Relaxed structures: Fm-3m CaF2(110) on R-3c LaAlO3(10-14)

2 cells of CaF2(110) on 1 of LaAlO3(10-14), with [001] along [1-210]; the film is strained by −1.4% and −1.5% in the plane and +1.5% along its normal. The learned potential PET-MAD placed the film on the substrate, for up to three pairs of terminations. DFT then relaxed up to 6 Å on each side of the interface, with the rest of the substrate held and the rest of the film rigid, and the same atoms of each slab alone.

The strained slab of Fm-3m CaF2(110) alone (20 Ca and 40 F atoms), relaxed in r2SCAN+rVV10:
60
Lattice="5.3496 0 0 0 7.5583 0 0 0 30.72" pbc="T T F"
F 1.273 1.822 6.605
F 4.039 1.822 6.605
F 1.273 5.601 6.606
F 4.039 5.601 6.605
Ca 5.331 3.712 6.771
Ca 5.331 7.491 6.771
Ca 2.656 1.823 8.487
Ca 2.656 5.602 8.487
F 1.313 3.712 8.582
F 3.999 3.712 8.581
F 1.313 7.491 8.582
F 3.999 7.491 8.581
F 1.331 1.823 10.493
F 3.98 1.823 10.492
Ca 5.33 3.713 10.523
F 1.332 5.602 10.492
F 3.98 5.602 10.492
Ca 5.33 7.492 10.523
Ca 2.655 1.825 12.441
F 1.304 3.713 12.441
F 4.005 3.714 12.44
Ca 2.655 5.604 12.441
F 1.304 7.492 12.441
F 4.005 7.493 12.44
F 1.331 1.824 14.387
F 3.979 1.823 14.387
Ca 5.33 3.714 14.388
F 1.331 5.603 14.387
F 3.979 5.603 14.387
Ca 5.33 7.493 14.388
Ca 2.655 1.825 16.334
F 1.304 3.713 16.334
F 4.005 3.714 16.333
Ca 2.655 5.604 16.334
F 1.304 7.492 16.334
F 4.005 7.493 16.333
F 1.331 1.824 18.28
F 3.979 1.823 18.28
Ca 5.33 3.714 18.28
F 1.331 5.603 18.28
F 3.979 5.603 18.28
Ca 5.33 7.493 18.28
Ca 2.656 1.824 20.205
F 1.304 3.712 20.236
F 4.009 3.712 20.236
Ca 2.656 5.603 20.205
F 1.304 7.491 20.236
F 4.009 7.491 20.236
F 3.985 1.821 22.149
F 3.985 5.601 22.149
F 1.323 1.821 22.151
Ca 5.329 3.711 22.248
F 1.323 5.6 22.151
Ca 5.329 7.49 22.248
Ca 2.655 1.82 23.955
Ca 2.655 5.599 23.955
F 1.367 3.709 24.14
F 3.944 3.711 24.136
F 1.367 7.488 24.14
F 3.944 7.49 24.136

The interface (14 Al, 20 Ca, 40 F, 14 La and 42 O atoms), relaxed in r2SCAN+rVV10:
130
Lattice="5.3496 0 0 0 7.5583 0 0 0 51.2" pbc="T T F"
O 4.331 3.742 6.722
O 4.316 7.544 6.766
O 2.484 1.871 7.63
La 5.292 1.87 7.723
O 2.603 5.635 7.69
La 5.268 5.641 7.687
Al 2.841 3.738 7.813
Al 2.821 7.549 7.835
O 1.249 7.492 8.912
O 1.307 3.794 8.988
O 3.935 3.668 9.239
O 3.873 0.053 9.306
O 0.126 1.863 10.448
Al 5.344 3.751 10.429
La 2.647 5.626 10.426
O 5.26 5.645 10.409
Al 0.007 7.535 10.428
La 2.646 1.879 10.473
O 1.434 7.44 11.67
O 4.011 3.67 11.783
O 1.331 3.849 11.772
O 4.123 0.06 11.89
La 0 1.868 13.104
O 2.524 1.868 13.104
Al 2.675 3.758 13.104
La 0 5.647 13.104
O 2.825 5.647 13.104
Al 2.675 7.537 13.104
O 4.087 3.655 14.363
O 1.262 7.434 14.363
O 3.937 0.089 14.514
O 1.413 3.868 14.514
O 0.15 1.875 15.773
La 2.675 1.875 15.773
Al 0 3.765 15.773
La 2.675 5.654 15.773
O 5.199 5.654 15.773
Al 0 7.544 15.773
O 3.937 3.662 17.033
O 1.413 7.441 17.033
O 4.087 0.096 17.183
O 1.262 3.875 17.183
La 0 1.882 18.443
O 2.524 1.882 18.443
Al 2.675 3.772 18.443
La 0 5.662 18.443
O 2.825 5.662 18.443
Al 2.675 7.551 18.443
O 4.126 3.679 19.656
O 4.017 0.091 19.762
O 1.344 7.457 19.801
O 1.446 3.872 19.904
O 0.144 1.889 21.117
La 2.653 1.875 21.059
Al 5.345 3.778 21.137
La 2.66 5.685 21.118
O 5.242 5.664 21.125
Al 5.333 7.555 21.136
O 3.843 3.688 22.226
O 3.911 0.095 22.296
O 1.231 7.491 22.632
O 1.168 3.841 22.706
Al 2.795 0.013 23.673
Al 2.779 3.765 23.658
O 2.463 1.885 23.834
O 2.633 5.671 23.791
La 5.321 1.885 23.917
La 5.306 5.672 24.01
O 4.186 0.025 24.84
O 4.185 3.751 24.803
F 0.204 5.662 26.539
F 0.196 1.894 26.608
Ca 4.124 3.763 27.041
Ca 4.125 0.014 27.057
F 2.885 1.889 27.076
F 2.906 5.668 27.075
Ca 1.5 1.891 28.831
F 0.156 3.792 28.828
Ca 1.519 5.667 28.842
F 0.161 7.545 28.834
F 2.818 0.003 28.972
F 2.82 3.775 28.967
Ca 4.171 0 30.841
F 0.174 1.89 30.791
F 2.824 1.89 30.838
Ca 4.171 3.779 30.838
F 0.177 5.668 30.798
F 2.827 5.668 30.837
F 0.149 -0.001 32.762
F 2.85 0 32.761
Ca 1.5 1.89 32.762
F 0.149 3.779 32.762
F 2.85 3.779 32.761
Ca 1.5 5.669 32.762
Ca 4.175 0 34.708
F 0.175 1.89 34.708
F 2.824 1.889 34.708
Ca 4.175 3.78 34.708
F 0.175 5.669 34.708
F 2.824 5.668 34.708
F 0.149 -0.001 36.654
F 2.85 0 36.654
Ca 1.5 1.89 36.655
F 0.149 3.779 36.654
F 2.85 3.779 36.654
Ca 1.5 5.669 36.655
Ca 4.175 0 38.601
F 0.175 1.89 38.601
F 2.824 1.889 38.601
Ca 4.175 3.78 38.601
F 0.175 5.669 38.601
F 2.824 5.668 38.601
Ca 1.5 1.889 40.526
Ca 1.5 5.668 40.526
F 0.148 3.778 40.557
F 2.854 3.778 40.557
F 0.148 7.557 40.557
F 2.854 7.557 40.557
F 0.167 1.887 42.471
F 2.829 1.887 42.47
F 0.167 5.666 42.471
F 2.829 5.666 42.47
Ca 4.174 3.776 42.569
Ca 4.174 7.556 42.569
Ca 1.499 1.886 44.276
Ca 1.499 5.665 44.276
F 0.212 3.775 44.461
F 2.789 3.776 44.457
F 0.212 7.554 44.461
F 2.789 7.555 44.457

The interface (14 Al, 20 Ca, 40 F, 14 La and 42 O atoms), relaxed in r2SCAN+rVV10:
130
Lattice="5.3496 0 0 0 7.5583 0 0 0 51.2" pbc="T T F"
O 3.652 3.746 6.875
O 1.693 7.523 6.872
O 0.055 1.879 7.835
La 2.665 1.887 7.839
La 2.684 5.663 7.839
O 5.296 5.656 7.837
Al 5.129 3.759 7.96
Al 0.22 7.539 7.959
O 3.93 0.034 9.017
O 1.417 3.813 9.022
O 4.14 3.696 9.449
O 1.208 7.476 9.448
La 0.002 1.863 10.587
O 2.571 1.865 10.566
Al 2.689 3.753 10.571
O 2.78 5.645 10.564
La 5.347 5.641 10.588
Al 2.66 7.532 10.57
O 4.055 0.058 11.861
O 1.296 3.838 11.863
O 3.959 3.661 11.971
O 1.392 7.439 11.972
O 0.15 1.861 13.246
La 2.675 1.861 13.246
Al 0 3.75 13.246
La 2.675 5.64 13.246
O 5.199 5.64 13.246
Al 0 7.53 13.246
O 3.937 3.647 14.506
O 1.413 7.427 14.506
O 4.087 0.081 14.656
O 1.262 3.861 14.656
La 0 1.868 15.916
O 2.524 1.868 15.916
Al 2.675 3.758 15.916
La 0 5.647 15.916
O 2.825 5.647 15.916
Al 2.675 7.537 15.916
O 4.087 3.655 17.175
O 1.262 7.434 17.175
O 3.937 0.089 17.326
O 1.413 3.868 17.326
O 0.15 1.875 18.585
La 2.675 1.875 18.585
Al 0 3.765 18.585
La 2.675 5.654 18.585
O 5.199 5.654 18.585
Al 0 7.544 18.585
O 3.939 0.076 19.843
O 1.41 3.855 19.843
O 4.078 3.679 20.017
O 1.271 7.458 20.017
La 0.014 1.874 21.212
La 5.335 5.653 21.213
O 2.566 1.868 21.276
Al 2.639 3.762 21.299
O 2.785 5.647 21.278
Al 2.71 7.542 21.299
O 4.204 0.042 22.337
O 1.146 3.821 22.337
O 3.799 3.69 22.96
O 1.551 7.47 22.961
Al 0.141 3.76 23.759
Al 5.209 7.54 23.759
O 0.088 1.86 23.907
O 5.262 5.639 23.905
La 2.663 1.878 24.265
La 2.688 5.658 24.261
O 3.9 0.017 25.014
O 1.45 3.797 25.014
F 3.968 2.231 26.654
F 1.385 6.012 26.654
F 1.352 1.716 26.765
F 4.001 5.496 26.768
Ca 5.167 0.073 26.9
Ca 0.184 3.853 26.901
F 3.954 0.09 28.736
Ca 2.668 1.965 28.691
F 1.399 3.869 28.735
Ca 2.684 5.744 28.692
F 1.277 0.045 28.815
F 4.076 3.824 28.815
Ca 0.009 0.071 30.712
F 3.997 1.938 30.691
F 1.353 1.981 30.672
Ca 5.343 3.85 30.712
F 1.355 5.716 30.691
F 3.999 5.761 30.672
F 1.325 0.071 32.63
F 4.026 0.072 32.63
Ca 2.676 1.961 32.63
F 1.325 3.85 32.63
F 4.026 3.851 32.63
Ca 2.676 5.741 32.63
Ca 0.001 0.072 34.577
F 1.351 1.961 34.576
F 4 1.96 34.576
Ca 0.001 3.851 34.577
F 1.351 5.74 34.576
F 4 5.74 34.576
F 1.325 0.071 36.523
F 4.026 0.072 36.523
Ca 2.676 1.961 36.523
F 1.325 3.85 36.523
F 4.026 3.851 36.523
Ca 2.676 5.741 36.523
Ca 0.001 0.072 38.469
F 1.351 1.961 38.469
F 4 1.96 38.469
Ca 0.001 3.851 38.469
F 1.351 5.74 38.469
F 4 5.74 38.469
F 1.325 0.07 40.425
F 4.03 0.07 40.425
Ca 2.677 1.961 40.394
F 1.325 3.849 40.425
F 4.03 3.849 40.425
Ca 2.677 5.74 40.394
F 1.343 1.958 42.34
F 4.006 1.958 42.338
F 1.343 5.737 42.34
F 4.006 5.737 42.338
Ca 0.001 0.069 42.437
Ca 0.001 3.848 42.437
Ca 2.676 1.957 44.144
Ca 2.676 5.736 44.144
F 1.388 0.067 44.33
F 3.965 0.068 44.326
F 1.388 3.846 44.33
F 3.965 3.847 44.326
